Relaxed surfaces of Zr8In4CN3 (P-3m1)

Miller indices refer to the conventional cell with roughly a = 3.3 Å, c = 29.7 Å. A slab's termination, or an adsorbate's site, needn't be the most stable one. Unless it was free, the lattice is the bulk crystal's, which may come from another functional.

A (0001) slab (1 C, 4 In, 3 N and 8 Zr atoms), relaxed in r2SCAN with the first 10 atoms held:
16
Lattice="3.3156 0 0 -1.6578 2.8714 0 0 0 42.2513" pbc="T T F"
In 1.658 0.957 12.521
Zr 0 1.914 15.001
N 0 0 16.223
Zr 1.658 0.957 17.468
In 0 1.914 19.933
Zr 1.658 0.957 22.396
N 0 0 23.636
Zr 0 1.914 24.876
In 1.658 0.957 27.339
Zr 0 1.914 29.804
Zr 1.658 0.957 7.491
C 0 0 8.749
Zr 0 1.914 10
N 0 0 31.03
Zr 1.658 0.957 32.283
In 0 1.914 34.774

A (10-10) slab (4 C, 16 In, 12 N and 32 Zr atoms), relaxed in r2SCAN:
64
Lattice="3.3156 0 0 0 29.7682 0 0 0 27.4428" pbc="T T F"
In 1.658 25.93 7.614
In 1.658 11.168 7.677
Zr 0 28.488 8.496
Zr 0 23.495 8.63
Zr 0 8.708 8.682
Zr 0 13.631 8.671
C 1.658 29.729 9.324
N 1.658 7.449 9.423
N 1.658 14.893 9.409
N 1.658 22.254 9.396
Zr 0 1.192 10.343
Zr 0 6.301 10.437
Zr 0 16.049 10.417
Zr 0 21.11 10.41
In 0 26.031 10.365
In 0 11.168 10.464
In 1.658 3.77 11.216
In 1.658 18.583 11.182
Zr 1.658 23.588 11.344
Zr 1.658 28.481 11.334
Zr 1.658 8.744 11.405
Zr 1.658 13.596 11.387
N 0 7.455 12.327
N 0 14.887 12.305
N 0 22.307 12.279
C 0 29.756 12.264
Zr 1.658 1.229 13.218
Zr 1.658 21.068 13.24
Zr 1.658 6.226 13.286
Zr 1.658 16.121 13.26
In 1.658 26.036 13.324
In 1.658 11.173 13.357
In 0 3.732 14.119
In 0 18.595 14.086
Zr 0 8.7 14.203
Zr 0 13.648 14.183
Zr 0 23.542 14.157
Zr 0 28.539 14.225
N 1.658 14.881 15.138
N 1.658 22.314 15.115
C 1.658 0.012 15.178
N 1.658 7.461 15.164
Zr 0 21.024 16.038
Zr 0 1.287 16.108
Zr 0 6.18 16.099
Zr 0 16.172 16.056
In 0 25.999 16.227
In 0 11.186 16.261
Zr 1.658 8.659 17.032
Zr 1.658 13.719 17.026
In 1.658 18.6 16.979
Zr 1.658 23.468 17.006
In 1.658 3.737 17.078
Zr 1.658 28.577 17.1
N 0 7.514 18.047
N 0 14.875 18.034
N 0 22.319 18.02
C 0 0.039 18.119
Zr 1.658 6.274 18.813
Zr 1.658 16.138 18.772
Zr 1.658 21.061 18.761
Zr 1.658 1.28 18.947
In 0 3.838 19.829
In 0 18.6 19.766

A (10-11) slab (4 C, 16 In, 12 N and 32 Zr atoms), relaxed in r2SCAN with the first 28 atoms held:
64
Lattice="3.3156 0 0 1.6578 29.9064 0 0 0 28.3375" pbc="T T F"
Zr 3.316 12.846 11.788
In 1.658 25.236 12.022
N 1.658 6.609 12.148
In 3.316 17.766 12.263
Zr 3.316 0.327 12.504
Zr 3.316 22.675 12.737
N 1.658 13.988 12.86
Zr 3.316 5.301 12.984
Zr 3.316 27.649 13.216
In 3.316 10.21 13.457
N 1.658 21.367 13.572
In 1.658 2.741 13.698
Zr 3.316 15.13 13.932
Zr 1.658 7.665 14.173
C 1.658 28.804 14.289
Zr 3.316 20.036 14.405
Zr 1.658 12.571 14.647
In 3.316 24.96 14.88
N 3.316 6.334 15.007
In 1.658 17.491 15.121
Zr 1.658 0.051 15.362
Zr 1.658 22.4 15.595
N 3.316 13.713 15.718
Zr 1.658 5.026 15.842
Zr 1.658 27.374 16.074
In 1.658 9.935 16.315
N 3.316 21.092 16.43
In 3.316 2.465 16.557
Zr 3.316 28.161 7.691
In 3.316 10.775 7.879
C 1.658 29.363 8.466
Zr 1.658 8.212 8.645
Zr 1.658 13.148 9.106
In 3.316 25.36 9.121
N 3.316 6.882 9.256
Zr 1.658 0.566 9.617
N 3.316 14.338 9.967
Zr 1.658 22.898 10.037
Zr 1.658 5.638 10.154
Zr 1.658 27.886 10.345
In 1.658 10.501 10.632
In 3.316 3.042 10.744
N 3.316 21.565 10.668
Zr 1.658 15.371 11.103
Zr 3.316 7.974 11.359
C 3.316 29.091 11.42
Zr 1.658 20.341 11.573
Zr 1.658 14.887 16.753
Zr 3.316 7.377 16.989
Zr 1.658 19.737 17.229
C 3.316 28.583 17.201
Zr 3.316 12.34 17.467
In 1.658 24.656 17.72
N 1.658 6.15 17.908
In 3.316 17.215 17.944
Zr 1.658 29.686 18.17
Zr 3.316 22.06 18.424
Zr 3.316 4.83 18.537
N 1.658 13.387 18.587
In 1.658 2.281 19.281
N 1.658 20.823 19.34
Zr 3.316 14.575 19.45
Zr 3.316 19.493 19.942
In 1.658 16.932 20.703

A (01-11) slab (4 C, 16 In, 12 N and 32 Zr atoms), relaxed in r2SCAN with the first 28 atoms held:
64
Lattice="3.3156 0 0 -1.6578 29.9064 0 0 0 28.3289" pbc="T T F"
In 0 11.497 11.781
C 1.658 0.276 11.902
In 1.658 18.961 12.023
Zr 0 6.588 12.254
Zr 1.658 14.041 12.497
N 0 22.746 12.619
Zr 0 1.614 12.734
Zr 1.658 9.136 12.97
In 1.658 26.523 13.216
N 0 15.367 13.331
In 1.658 4.211 13.445
Zr 1.658 21.598 13.691
Zr 0 29.12 13.927
N 0 7.988 14.043
Zr 1.658 16.693 14.165
Zr 0 24.146 14.407
In 1.658 11.773 14.639
C 0 0.551 14.76
In 0 19.237 14.881
Zr 1.658 6.864 15.113
Zr 0 14.317 15.355
N 1.658 23.022 15.477
Zr 1.658 1.889 15.592
Zr 0 9.411 15.828
In 0 26.798 16.074
N 1.658 15.642 16.189
In 0 4.487 16.303
Zr 0 21.874 16.55
In 1.658 25.898 7.63
Zr 0 28.54 8.257
Zr 0 23.565 8.878
In 1.658 11.241 9.043
C 1.658 29.857 8.964
Zr 0 13.821 9.807
N 1.658 22.394 9.755
Zr 1.658 1.276 9.857
Zr 0 8.849 10.272
In 0 26.269 10.342
N 1.658 15.155 10.423
In 0 3.924 10.599
Zr 0 21.359 10.881
Zr 1.658 28.822 11.081
N 1.658 7.708 11.165
Zr 0 16.389 11.341
Zr 1.658 23.912 11.567
Zr 1.658 29.43 16.795
N 1.658 8.28 16.885
Zr 0 17.004 16.978
Zr 1.658 24.392 17.239
In 0 12.078 17.61
C 1.658 0.833 17.703
In 1.658 19.529 17.707
Zr 0 7.104 17.954
Zr 1.658 14.662 18.181
Zr 0 2.161 18.385
N 0 23.362 18.377
Zr 1.658 9.65 18.652
N 0 15.907 19.076
Zr 1.658 22.171 19.237
In 1.658 4.65 19.253
Zr 1.658 17.235 19.691
N 0 8.608 19.776
Zr 1.658 7.428 20.531
In 0 19.795 20.46
